Relaxed surfaces of Al4Ga2O9 (C2/m)

Miller indices refer to the conventional cell with roughly a = 11.9 Å, b = 8.9 Å, c = 5.7 Å, beta = 104.0°. A slab's termination, or an adsorbate's site, needn't be the most stable one. Unless it was free, the lattice is the bulk crystal's, which may come from another functional.

A (100) slab (16 Al, 8 Ga and 36 O atoms), relaxed in r2SCAN:
60
Lattice="5.6899 0 0 0 8.8184 0 0 0 23.7919" pbc="T T F"
O 0.223 2.931 7.031
O 2.615 2.931 7.013
O 0.223 5.887 7.031
O 2.615 5.888 7.013
O 0.178 0 7.078
O 2.66 0 7.059
Al 1.423 1.452 7.305
Al 1.422 4.409 7.273
Al 1.423 7.367 7.305
Al 4.26 0 7.89
Ga 4.26 2.93 7.866
Ga 4.26 5.888 7.866
O 4.245 1.423 8.943
O 4.245 7.395 8.943
O 4.247 4.409 8.973
O 1.444 1.42 9.117
O 1.443 4.409 9.073
O 1.444 7.399 9.117
Al 1.409 0 10.137
Ga 1.413 2.931 10.137
Ga 1.413 5.887 10.137
Al 4.324 1.456 10.813
Al 4.325 4.409 10.834
Al 4.324 7.362 10.813
O 5.523 0 10.919
O 5.482 2.933 10.948
O 5.482 5.886 10.948
O 2.982 0 10.999
O 3.027 2.948 11.031
O 3.027 5.871 11.031
O 1.672 1.477 12.844
O 4.127 1.461 12.761
O 4.172 4.409 12.793
O 1.672 7.342 12.844
O 4.127 7.357 12.761
O 1.631 4.409 12.873
Al 2.829 0 12.958
Al 2.83 2.953 12.979
Al 2.83 5.865 12.979
Ga 0.051 1.478 13.655
Al 0.055 4.409 13.655
Ga 0.051 7.341 13.655
O 0.021 0 14.719
O 0.021 2.99 14.675
O 0.021 5.829 14.675
O 2.907 0 14.819
O 2.909 2.986 14.849
O 2.909 5.833 14.849
Ga 2.894 1.479 15.926
Al 2.894 4.409 15.902
Ga 2.894 7.339 15.926
Al 0.042 0 16.519
Al 0.041 2.958 16.487
Al 0.041 5.861 16.487
O 1.286 4.409 16.714
O 4.494 4.409 16.733
O 1.241 1.478 16.761
O 4.539 1.478 16.779
O 1.241 7.34 16.761
O 4.539 7.34 16.779
